Relaxed structures: amorphous W79B21

A learned potential made each cell by melting and quenching, and DFT then relaxed it at 0 K.

A cell of the glass, with its volume free (B22W82), relaxed in r2SCAN:
104
Lattice="11.369 0 0 0 11.369 0 0 0 11.369" pbc="T T T"
W 9.785 6.22 0.154
W 9.205 9.238 0.29
W 5.492 7.469 0.399
W 2.678 10.786 0.387
W 5.212 10.539 0.562
W 0.998 1.533 0.748
W 3.053 3.625 0.812
W 11 3.769 0.878
W 7.881 0.4 1.022
W 5.537 4.779 1.119
W 8.374 3.511 1.208
W 0.77 8.504 1.159
B 9.975 1.683 1.473
W 3.152 6.357 1.462
W 5.83 2.17 1.737
W 7.586 6.294 1.706
W 10.576 10.819 1.821
W 6.886 8.939 1.98
W 0.431 6.093 2.129
B 9.571 5.342 2.253
W 3.361 1.302 2.354
W 9.658 7.709 2.607
W 3.857 9.056 2.558
W 1.579 4.081 3.127
W 1.645 10.807 3.07
W 6.028 11.272 3.086
W 0.21 1.694 3.244
W 5.365 6.735 3.311
W 8.816 1.309 3.412
W 6.845 3.965 3.416
W 8.683 10.017 3.537
W 4.102 4.227 3.567
B 7.582 7.625 3.606
W 9.996 3.71 3.698
W 2.381 6.946 3.932
B 6.905 1.873 4.044
W 0.018 8.934 4.209
B 10.702 11.151 4.185
W 8.447 5.64 4.479
B 2.352 9.184 4.497
W 2.356 2.04 4.747
W 11.164 6.236 4.682
W 3.952 10.847 4.671
W 4.994 1.941 4.79
W 6.36 9.12 4.753
B 0.44 3.421 5.016
B 3.937 5.789 5.229
W 8.843 8.001 5.409
W 7.308 0.229 5.549
W 4.169 8.151 5.488
W 10.366 1.612 5.637
W 1.144 10.987 5.815
W 6.092 5.955 5.855
W 7.587 3.154 5.961
W 1.884 5.004 5.976
W 9.663 10.431 6.202
B 9.834 6.173 6.398
W 1.481 8.162 6.449
W 4.182 3.691 6.466
B 3.045 9.879 6.521
W 10.191 4.056 6.651
B 0.164 6.123 6.988
W 3.283 0.813 7.125
W 1.207 2.633 7.08
W 5.195 10.356 7.242
W 7.192 8.613 7.407
W 8.027 5.884 7.501
W 4.027 6.363 7.529
W 10.274 7.967 7.559
B 3.538 8.522 7.635
B 7.667 10.962 7.614
W 6.063 1.556 7.702
B 0.25 9.733 7.805
W 8.867 1.533 7.914
B 0.671 4.744 7.999
W 0.093 0.557 8.179
W 5.902 4.288 8.307
B 4.117 2.425 8.487
B 8.584 3.819 8.522
W 1.681 6.797 8.638
B 6.113 6.671 8.686
W 2.356 10.029 8.729
W 2.672 4.114 8.929
W 9.5 10.134 8.89
W 10.21 5.664 8.987
W 11.12 3.142 9.372
W 5.154 8.663 9.373
W 4.468 0.291 9.636
W 2.214 1.516 9.745
W 8.108 7.812 9.729
W 7.138 10.916 9.718
W 11.22 8.101 10.023
W 7.582 2.467 10.217
W 4.294 5.779 10.187
W 7.35 5.24 10.304
W 4.964 2.96 10.429
W 9.779 1.005 10.642
B 9.359 4.103 10.566
W 0.336 10.574 10.582
B 1.394 3.408 10.782
W 2.835 8.325 10.864
W 1.269 5.691 10.992
B 6.052 1.095 11.108
B 6.815 9.164 11.051

A cell of the glass, with its volume free (B20W77), relaxed in r2SCAN:
97
Lattice="11.1401 0 0 0 11.1401 0 0 0 11.1401" pbc="T T T"
W 0.11 5.637 0.046
W 9.554 7.605 0.036
W 9.946 3.38 0.051
W 5.924 0.66 0.23
W 5.205 5.993 0.169
W 10.928 10.021 0.409
W 9.017 0.911 0.471
W 1.661 3.331 0.636
W 7.205 2.933 0.834
W 4.538 3.58 1.138
W 6.957 7.696 1.41
W 2.178 10.158 1.364
W 8.335 5.299 1.462
B 4.259 11.069 1.592
W 2.591 5.575 1.716
W 11.014 1.639 2.11
W 0.559 7.671 2.133
W 3.769 7.889 2.06
B 9.099 3.051 2.203
W 9.151 9.497 2.268
W 2.616 1.504 2.362
W 6.134 10.001 2.364
W 10.869 4.815 2.477
B 9.178 7.271 2.461
W 5.598 5.882 2.883
W 5.31 1.529 2.974
W 8.132 1.031 3.17
W 0.406 10.41 3.35
W 6.978 3.563 3.468
W 1.379 3.492 3.829
B 7.788 10.139 3.769
W 3.743 10.658 3.807
W 4.17 4.002 3.884
W 8.703 5.505 3.936
W 1.914 6.018 4.136
W 2.301 8.592 4.21
B 0.956 1.277 4.289
W 9.889 2.982 4.335
W 5.192 8.199 4.307
W 10.567 7.467 4.443
W 7.813 8.038 4.354
B 6.565 1.706 4.784
W 3.058 2.008 5.203
W 9.43 10.293 5.152
W 6.278 10.715 5.177
B 0.345 9.219 5.254
B 8.159 3.994 5.547
B 2.641 4.385 5.635
W 6.364 5.511 5.591
B 6.476 3.168 5.735
B 4.041 0.252 5.878
W 3.943 6.568 5.853
W 1.534 10.857 5.993
W 8.394 1.674 6.111
W 0.326 5.005 6.176
W 0.326 2.178 6.392
W 9.027 6.182 6.428
B 8.705 8.474 6.372
W 1.609 7.81 6.595
B 9.624 3.681 6.73
W 3.873 9.408 6.66
W 4.487 3.712 6.816
W 6.248 8.097 6.913
W 5.697 1.382 7.02
B 10.004 0.362 7.07
B 2.199 3.222 7.077
W 10.75 9.315 7.368
W 7.825 10.236 7.559
W 7.442 3.861 7.685
W 2.547 5.41 7.696
W 2.962 1.032 7.851
B 0.439 0.461 8.039
B 7.347 6.223 7.976
W 5.236 5.686 8.398
W 9.786 2.161 8.602
W 8.876 7.858 8.619
W 0.517 6.815 8.743
W 9.652 5.025 8.766
W 3.599 7.786 8.81
W 5.194 10.274 8.885
W 0.805 3.742 8.955
W 7.327 1.218 9.131
W 1.852 9.938 9.114
B 4.938 1.332 9.238
W 3.273 3.197 9.308
W 9.803 10.724 9.32
W 6.465 7.894 9.591
B 10.918 8.731 9.654
B 8.148 3.305 9.776
W 5.755 3.372 9.821
W 7.577 5.485 10.207
W 2.771 5.557 10.307
W 0.754 1.233 10.389
W 3.358 0.881 10.801
W 7.667 9.83 10.847
W 1.67 7.941 10.977
W 4.517 9.247 11.105

A cell of the glass, with its volume free (B22W81), relaxed in r2SCAN:
103
Lattice="11.3311 0 0 0 11.3311 0 0 0 11.3311" pbc="T T T"
W 2.579 0.47 0.033
W 2.465 5.477 0.104
W 9.822 2.201 0.156
W 4.072 7.635 0.203
W 5.29 0.791 0.418
W 6.888 6.686 0.574
W 1.823 8.974 0.813
W 0.036 6.791 0.917
B 3.976 10.053 0.896
W 7.952 11.179 0.986
W 10.884 10.667 1.054
W 9.3 4.724 1.33
W 4.684 5.104 1.422
B 5.446 2.949 1.548
W 0.534 4.136 1.612
B 7.371 8.803 1.589
W 0.673 1.648 1.675
W 7.635 2.312 1.88
W 3.212 2.627 1.91
W 9.077 7.223 2.124
B 5.21 7.295 2.105
B 9.583 0.978 2.228
B 1.458 7.373 2.486
W 5.622 9.879 2.497
W 2.421 10.929 2.534
W 6.913 4.726 2.706
W 2.411 5.456 2.906
W 3.349 8.466 2.989
W 8.831 9.844 2.997
W 5.509 1.173 3.175
W 0.004 8.856 3.209
W 9.914 3.13 3.375
W 6.933 7.583 3.51
W 11.118 6.057 3.656
W 11.176 0.49 3.803
B 8.867 5.445 3.792
W 4.607 6.329 4.1
W 8.169 1.044 4.219
W 4.414 3.752 4.2
W 2.888 1.369 4.343
B 1.64 7.433 4.315
W 1.103 3.326 4.407
B 6.616 3.023 4.456
B 5.194 8.614 4.499
W 1.53 9.935 4.943
W 4.217 10.521 4.9
W 9.085 7.628 4.988
W 6.997 10.118 5.077
W 7.095 5.284 5.352
W 9.902 10.275 5.387
W 10.017 4.861 5.783
W 1.864 5.481 5.762
W 3.378 8.044 5.813
W 5.595 1.35 5.939
W 10.182 2.088 6.025
B 5.552 3.621 6.036
W 1.125 0.975 6.209
W 0.214 7.876 6.18
W 6.234 7.725 6.314
W 7.757 2.88 6.43
B 3.498 0.586 6.677
W 3.329 2.934 6.66
W 4.412 5.547 6.741
W 8.317 0.431 7.213
W 8.397 9.249 7.384
W 5.434 10.172 7.405
W 0.758 3.52 7.478
B 7.571 4.713 7.536
W 8.662 6.559 7.509
W 2.59 9.95 7.481
B 2.273 6.918 7.557
W 11.111 10.347 7.576
B 6.312 6.041 7.907
W 0.05 6.038 8.028
B 6.612 1.566 8.064
W 5.723 3.615 8.304
W 4.251 7.726 8.491
W 9.296 3.892 8.644
W 1.914 0.953 8.708
W 10.711 1.69 8.732
W 4.492 1.007 8.778
W 2.745 4.965 8.782
B 3.08 2.824 8.868
W 10.296 8.26 9.014
B 7.35 5.347 9.224
W 7.076 7.825 9.239
W 6.908 11.103 9.503
W 1.663 7.542 9.735
B 6.305 1.989 9.841
W 5.12 5.716 9.929
W 3.693 9.925 9.919
W 0.864 10.179 9.895
W 9.473 11.082 9.862
W 11.258 4.754 10.254
W 9.111 6.165 10.42
W 1.55 2.878 10.603
B 0.319 0.869 10.763
B 7.682 1.557 10.831
W 4.32 3.158 10.755
W 6.958 3.836 11.098
B 11.207 8.653 11.074
W 6.039 9.313 11.195
W 8.938 8.852 11.312

A cell of the glass, with its volume free (B20W77), relaxed in r2SCAN:
97
Lattice="11.1369 0 0 0 11.1369 0 0 0 11.1369" pbc="T T T"
W 6.648 5.424 0.139
W 6.068 8.329 0.08
W 8.811 7.405 0.368
W 9.782 10.133 0.62
B 11.036 0.987 0.812
W 8.101 1.146 0.773
W 1.263 8.211 0.757
W 5.903 2.763 0.929
B 8.011 3.561 0.928
W 10.323 3.164 1.078
W 11.101 5.974 1.13
B 7.055 10.234 1.051
W 2.123 4.223 1.173
W 3.407 10.33 1.179
W 3.985 7.102 1.251
B 7.576 8.748 1.816
W 1.726 1.684 1.957
B 3.909 2.448 2.093
W 5.693 0.612 2.194
W 0.79 10.346 2.183
B 6.79 4.33 2.345
W 8.903 5.167 2.392
W 6.674 6.73 2.381
W 4.593 4.854 2.505
W 10.161 1.095 2.787
W 9.531 8.276 2.77
W 5.533 9.24 2.882
W 1.996 6.225 3.093
W 8.108 10.562 3.088
W 8.029 2.533 3.257
W 0.26 3.824 3.416
W 2.994 8.871 3.352
W 3.524 0.371 3.657
W 5.458 2.743 3.878
B 10.264 10.239 3.948
W 2.825 3.325 4.028
W 0.582 8.503 4.047
W 10.306 6.148 4.4
W 4.502 6.877 4.404
W 7.356 8.041 4.497
B 10.483 2.299 4.598
W 6.998 5.117 4.593
W 0.963 0.562 4.692
W 6.382 0.322 4.977
B 2.446 7.639 5.165
B 9.598 8.299 5.322
W 9.287 0.69 5.394
W 9.191 3.93 5.428
W 1.93 5.43 5.582
B 10.831 9.894 5.707
W 4.695 9.486 5.904
W 3.919 1.502 6.025
W 4.763 4.711 5.967
W 0.831 2.82 6.176
W 2.08 9.803 6.2
W 6.955 2.569 6.323
B 2.952 3.478 6.364
W 0.369 7.564 6.496
W 8.763 6.65 6.671
W 6.038 6.989 6.736
W 7.352 9.388 6.709
B 1.961 0.893 6.785
W 10.832 5.023 7.322
W 3.281 7.235 7.271
W 0.107 0.185 7.614
W 9.722 9.098 7.66
W 8.425 0.513 7.78
W 9.644 2.764 7.795
W 7.353 4.702 7.812
B 3.306 9.242 7.923
W 5.856 0.504 8.009
W 4.734 3.069 8.038
W 2.594 4.672 8.159
B 1.326 6.5 8.19
W 3.281 0.132 8.487
W 5.439 9.046 8.559
W 1.562 2.169 8.707
W 1.174 8.885 8.83
W 7.729 7.374 9.054
W 4.981 6.392 9.217
W 10.579 6.832 9.38
B 10.32 10.356 9.488
W 7.359 2.536 9.588
W 7.862 10.153 9.844
B 9.595 8.76 9.882
W 10.073 1.467 9.992
B 5.267 2.149 9.956
W 0.259 4.239 9.963
B 2.308 3.652 10.188
W 8.92 4.761 10.18
W 3.445 8.779 10.187
W 2.156 6.34 10.26
W 4.331 4.288 10.549
W 1.233 11.042 10.538
W 5.537 0.016 10.674
W 3.332 1.72 10.962
B 1.019 2.292 10.988

A cell of the glass, with its volume free (B22W81), relaxed in r2SCAN:
103
Lattice="11.347 0 0 0 11.347 0 0 0 11.347" pbc="T T T"
W 7.503 9.497 0.044
W 10.176 10.013 0.215
B 8.824 0.465 0.347
W 6.594 0.722 0.28
W 1.534 1.975 0.469
W 5.675 3.817 0.532
W 2.24 7.145 0.589
W 6.453 6.869 0.763
B 3.82 2.35 1.184
W 2.852 4.376 1.324
B 10.094 3.765 1.356
B 0.505 11.157 1.454
W 8.361 5.195 1.612
W 2.835 0 1.723
W 10.222 1.534 1.766
W 11.245 5.901 1.841
W 0.456 8.68 1.994
W 8.875 8.111 2.222
W 5.835 9.33 2.242
W 4.343 6.527 2.34
W 8.017 11.059 2.327
W 5.281 1.145 2.396
B 6.341 4.961 2.362
W 3.164 8.896 2.493
B 0.929 1.158 2.591
W 7.458 2.678 2.569
W 0.69 3.474 2.732
B 1.873 7.08 2.827
W 4.81 3.751 3.26
W 10.301 10.534 3.287
W 2.765 2.108 3.498
W 6.72 6.941 3.493
B 9.013 6.162 3.606
B 9.143 1.576 3.677
W 9.716 3.862 3.663
B 6.346 11.071 3.796
W 2.41 5.295 3.937
W 1.418 10.755 3.979
B 0.054 5.307 4.132
W 4.084 10.795 4.225
W 10.522 7.702 4.359
W 7.941 9.015 4.543
W 7.404 4.754 4.609
W 1.797 8.311 4.84
W 11.107 1.448 4.862
W 8.27 0.202 5.133
W 5.167 8.397 5.062
W 5.594 1.528 5.206
B 5.662 3.696 5.237
W 4.911 5.829 5.419
B 6.209 10.535 5.401
B 0.634 6.203 5.544
W 0.967 3.824 5.828
W 9.801 5.616 5.832
W 8.688 2.697 5.866
W 3.62 3.559 5.898
W 2.673 1.208 5.985
W 10.247 9.887 5.963
W 2.609 6.492 6.472
B 9.126 7.889 6.473
W 1.313 10.527 6.657
W 7.128 6.662 6.816
W 4.587 10.493 6.836
B 10.671 2.767 6.932
B 0.757 1.705 7.013
W 7.216 9.464 7.048
B 8.178 4.662 7.058
B 2.498 8.685 7.097
W 0.047 7.835 7.213
W 6.21 3.808 7.328
W 7.062 0.961 7.36
W 10.114 0.643 7.517
B 2.446 2.739 7.726
W 4.627 7.776 7.88
W 0.427 5.483 8.02
W 4.337 1.412 8.056
W 3.422 4.843 8.199
B 5.591 5.736 8.494
W 9.277 6.306 8.451
W 9.064 3.14 8.6
W 0.551 3.098 8.896
W 9.029 8.924 8.86
W 3.128 10.045 8.895
W 1.772 0.88 8.983
W 11.338 10.073 9.061
W 2.295 7.505 9.183
W 5.912 10.363 9.254
W 8.388 0.194 9.539
B 5.258 4.225 9.467
W 6.703 7.618 9.462
W 6.325 2.221 9.569
W 7.316 5.021 9.929
W 3.424 3.065 10.202
W 11.343 7.492 10.313
W 10.722 1.155 10.453
W 1.481 5.04 10.528
W 4.39 6.031 10.549
W 10.178 4.731 10.638
W 4.03 0.55 10.812
W 8.943 7.189 11.105
W 4.478 8.816 11.212
W 1.755 9.831 11.164
W 8.395 2.718 11.32

A cell of the glass, with its volume free (B20W77), relaxed in r2SCAN:
97
Lattice="11.1305 0 0 0 11.1305 0 0 0 11.1305" pbc="T T T"
W 10.627 0.884 0.252
B 10.279 5.77 0.477
W 6.432 8.525 0.539
B 6.383 5.994 0.637
W 1.766 2.33 0.804
B 4.141 8.239 1.058
W 3.902 10.491 1.304
B 6.598 2.069 1.365
W 3.651 4.244 1.407
W 0.066 7.604 1.519
W 1.197 10.396 1.463
W 6.533 10.923 1.804
W 2.59 6.483 1.914
W 8.246 6.711 1.914
W 0.628 4.536 1.996
W 9.574 9.679 2.039
W 6.737 4.297 2.135
W 4.55 1.923 2.221
W 9.394 3.673 2.158
W 8.694 1.115 2.371
W 5.257 6.736 2.459
B 5.135 9.024 2.495
B 10.145 6.023 2.769
W 0.054 1.195 3.026
W 2.901 8.758 3.141
W 7.174 8.755 3.35
W 2.507 0.595 3.511
W 6.739 2.092 3.773
W 2.307 3.546 3.787
W 0.506 9.407 3.9
B 11.119 3.405 3.993
W 0.85 6.423 3.978
B 7.248 10.959 4.031
W 5.041 4.134 4.114
W 5.042 10.77 4.105
W 9.423 7.654 4.399
W 9.109 4.974 4.516
W 3.521 6.108 4.61
W 6.682 6.347 4.611
W 9.341 10.643 4.634
W 9.279 2.424 4.937
W 4.686 8.39 5.115
B 0.465 0.119 5.201
W 4.274 1.808 5.402
W 1.089 2.177 5.72
B 1.699 5.384 5.77
W 7.166 9.266 5.839
W 2.647 10.371 5.763
W 7.072 0.79 6.159
W 6.613 3.494 6.21
B 5.322 5.417 6.168
W 2.026 7.723 6.207
W 10.728 6.442 6.409
W 10.956 9.353 6.526
W 3.398 4.05 6.607
W 7.823 5.744 6.87
B 0.993 0.18 6.986
W 9.977 0.83 6.953
B 8.447 2.403 7.149
W 10.329 3.717 7.204
B 8.634 10.237 7.187
W 5.676 7.49 7.327
B 3.782 8.753 7.35
W 2.876 1.374 7.622
W 5.009 10.658 7.565
W 8.87 7.95 7.682
B 1.545 3.156 7.753
W 1.23 5.291 7.998
W 5.268 2.191 8.312
W 5.216 4.963 8.338
W 2.034 9.815 8.374
W 7.713 0.8 8.699
W 3.101 6.935 8.666
B 9.517 2.2 8.819
W 7.81 3.803 8.782
W 0.616 1.417 8.916
W 9.751 5.795 9.034
W 7.097 9.376 8.973
W 10.038 10.168 8.993
W 0.342 7.88 9.199
W 2.882 3.64 9.59
W 6.877 6.553 9.564
W 4.521 8.975 9.756
W 3.036 0.449 10.191
B 0.864 10.432 10.218
W 10.688 3.624 10.344
W 5.668 0.796 10.602
W 1.419 5.638 10.725
W 9.064 7.88 10.693
W 5.71 3.697 10.824
W 4.367 6.349 10.86
W 8.246 2.219 11.022
W 2.186 8.513 11.048
W 8.386 10.582 11.012
B 3.951 2.337 11.098
W 8.265 4.939 11.124
B 10.732 9.455 11.107
